Relaxed structures: Ti3Nb2Ge3

One point defect at a time was put into Ti3Nb2Ge3: Nb-on-Ti antisite; Ge vacancy; Nb-on-Ge antisite. The perfect cell has 32 atoms. Its lattice was held, and the atoms relaxed.

Ti3Nb2Ge3 (P63/mcm), relaxed in r2SCAN:
{"group": "P6_3/mcm", "cell": {"a": 7.639, "c": 5.303}, "sites": [["Ge", "6g", 0, 0.3804, 0.75], ["Nb", "4d", "1/3", "2/3", 0], ["Ti", "6g", 0, 0.2602, 0.25]]}

Ti3Nb2Ge3 (P63/mcm), relaxed in PBEsol:
{"group": "P6_3/mcm", "cell": {"a": 7.586, "c": 5.26}, "sites": [["Ge", "6g", 0, 0.3817, 0.75], ["Nb", "4d", "1/3", "2/3", 0], ["Ti", "6g", 0, 0.2589, 0.25]]}

A neutral Nb-on-Ti antisite in Ti3Nb2Ge3 (P63/mcm), 32-atom cell, relaxed in r2SCAN:
{"group": "Amm2", "cell": {"a": 10.605, "b": 13.231, "c": 7.639}, "sites": [["Ge", "2a", 0, 0, 0.618], ["Ge", "2b", 0.5, 0, 0.6231], ["Ge", "4c", 0.2495, 0, 0.3813], ["Ge", "4d", 0, 0.1901, 0.1893], ["Ge", "4e", 0.5, 0.1932, 0.1911], ["Ge", "8f", 0.2502, 0.1904, 0.8094], ["Nb", "2b", 0.5, 0, 0.2628], ["Nb", "8f", 0.1251, 0.1668, 0.4994], ["Nb", "8f", 0.3749, 0.1662, 0.5001], ["Ti", "2a", 0, 0, 0.2583], ["Ti", "4c", 0.2479, 0, 0.7403], ["Ti", "4d", 0, 0.1299, 0.8687], ["Ti", "4e", 0.5, 0.1299, 0.8722], ["Ti", "8f", 0.2505, 0.1293, 0.129]]}

A neutral Nb-on-Ti antisite in Ti3Nb2Ge3 (P63/mcm), 32-atom cell, relaxed in PBEsol:
{"group": "Amm2", "cell": {"a": 10.52, "b": 13.14, "c": 7.586}, "sites": [["Ge", "2a", 0, 0, 0.6168], ["Ge", "2b", 0.5, 0, 0.6217], ["Ge", "4c", 0.2494, 0, 0.3823], ["Ge", "4d", 0, 0.1908, 0.1899], ["Ge", "4e", 0.5, 0.1939, 0.1918], ["Ge", "8f", 0.2502, 0.191, 0.8088], ["Nb", "2b", 0.5, 0, 0.2613], ["Nb", "8f", 0.1251, 0.1668, 0.4994], ["Nb", "8f", 0.3749, 0.1661, 0.5], ["Ti", "2a", 0, 0, 0.257], ["Ti", "4c", 0.248, 0, 0.7415], ["Ti", "4d", 0, 0.1293, 0.8694], ["Ti", "4e", 0.5, 0.129, 0.8733], ["Ti", "8f", 0.2505, 0.1287, 0.1284]]}

A neutral Ge vacancy in Ti3Nb2Ge3 (P63/mcm), 32-atom cell, relaxed in r2SCAN:
{"group": "Amm2", "cell": {"a": 10.605, "b": 13.231, "c": 7.639}, "sites": [["Ge", "2a", 0, 0, 0.6188], ["Ge", "4c", 0.2529, 0, 0.3827], ["Ge", "4d", 0, 0.1904, 0.1917], ["Ge", "4e", 0.5, 0.1908, 0.1852], ["Ge", "8f", 0.253, 0.1908, 0.8107], ["Nb", "8f", 0.1255, 0.1667, 0.5012], ["Nb", "8f", 0.3767, 0.1614, 0.5011], ["Ti", "2a", 0, 0, 0.2605], ["Ti", "2b", 0.5, 0, 0.253], ["Ti", "4c", 0.2422, 0, 0.7464], ["Ti", "4d", 0, 0.1304, 0.8707], ["Ti", "4e", 0.5, 0.1237, 0.8624], ["Ti", "8f", 0.2481, 0.1305, 0.1298]]}

A neutral Ge vacancy in Ti3Nb2Ge3 (P63/mcm), 32-atom cell, relaxed in PBEsol:
{"group": "Amm2", "cell": {"a": 10.52, "b": 13.14, "c": 7.586}, "sites": [["Ge", "2a", 0, 0, 0.6175], ["Ge", "4c", 0.252, 0, 0.383], ["Ge", "4d", 0, 0.1909, 0.1923], ["Ge", "4e", 0.5, 0.1916, 0.186], ["Ge", "8f", 0.2533, 0.1915, 0.8103], ["Nb", "8f", 0.1258, 0.1668, 0.5013], ["Nb", "8f", 0.377, 0.1608, 0.5015], ["Ti", "2a", 0, 0, 0.2588], ["Ti", "2b", 0.5, 0, 0.2489], ["Ti", "4c", 0.2422, 0, 0.7478], ["Ti", "4d", 0, 0.1299, 0.8712], ["Ti", "4e", 0.5, 0.1236, 0.863], ["Ti", "8f", 0.2484, 0.13, 0.1294]]}

A neutral Nb-on-Ge antisite in Ti3Nb2Ge3 (P63/mcm), 32-atom cell, relaxed in r2SCAN:
{"group": "Amm2", "cell": {"a": 10.605, "b": 13.231, "c": 7.639}, "sites": [["Ge", "2a", 0, 0, 0.6204], ["Ge", "4c", 0.2632, 0, 0.3898], ["Ge", "4d", 0, 0.191, 0.1913], ["Ge", "4e", 0.5, 0.1911, 0.192], ["Ge", "8f", 0.2476, 0.19, 0.8102], ["Nb", "2b", 0.5, 0, 0.5866], ["Nb", "8f", 0.1248, 0.1661, 0.5], ["Nb", "8f", 0.374, 0.1715, 0.501], ["Ti", "2a", 0, 0, 0.2627], ["Ti", "2b", 0.5, 0, 0.2289], ["Ti", "4c", 0.2465, 0, 0.7459], ["Ti", "4d", 0, 0.13, 0.8719], ["Ti", "4e", 0.5, 0.1199, 0.8723], ["Ti", "8f", 0.2458, 0.1289, 0.1326]]}

A neutral Nb-on-Ge antisite in Ti3Nb2Ge3 (P63/mcm), 32-atom cell, relaxed in PBEsol:
{"group": "Amm2", "cell": {"a": 10.52, "b": 13.14, "c": 7.586}, "sites": [["Ge", "2a", 0, 0, 0.6193], ["Ge", "4c", 0.2616, 0, 0.3892], ["Ge", "4d", 0, 0.1915, 0.1918], ["Ge", "4e", 0.5, 0.1919, 0.193], ["Ge", "8f", 0.2479, 0.1906, 0.8102], ["Nb", "2b", 0.5, 0, 0.5827], ["Nb", "8f", 0.1249, 0.1661, 0.5001], ["Nb", "8f", 0.3742, 0.1704, 0.5022], ["Ti", "2a", 0, 0, 0.2615], ["Ti", "2b", 0.5, 0, 0.2246], ["Ti", "4c", 0.2457, 0, 0.747], ["Ti", "4d", 0, 0.1296, 0.8723], ["Ti", "4e", 0.5, 0.1196, 0.8736], ["Ti", "8f", 0.2465, 0.1288, 0.1319]]}
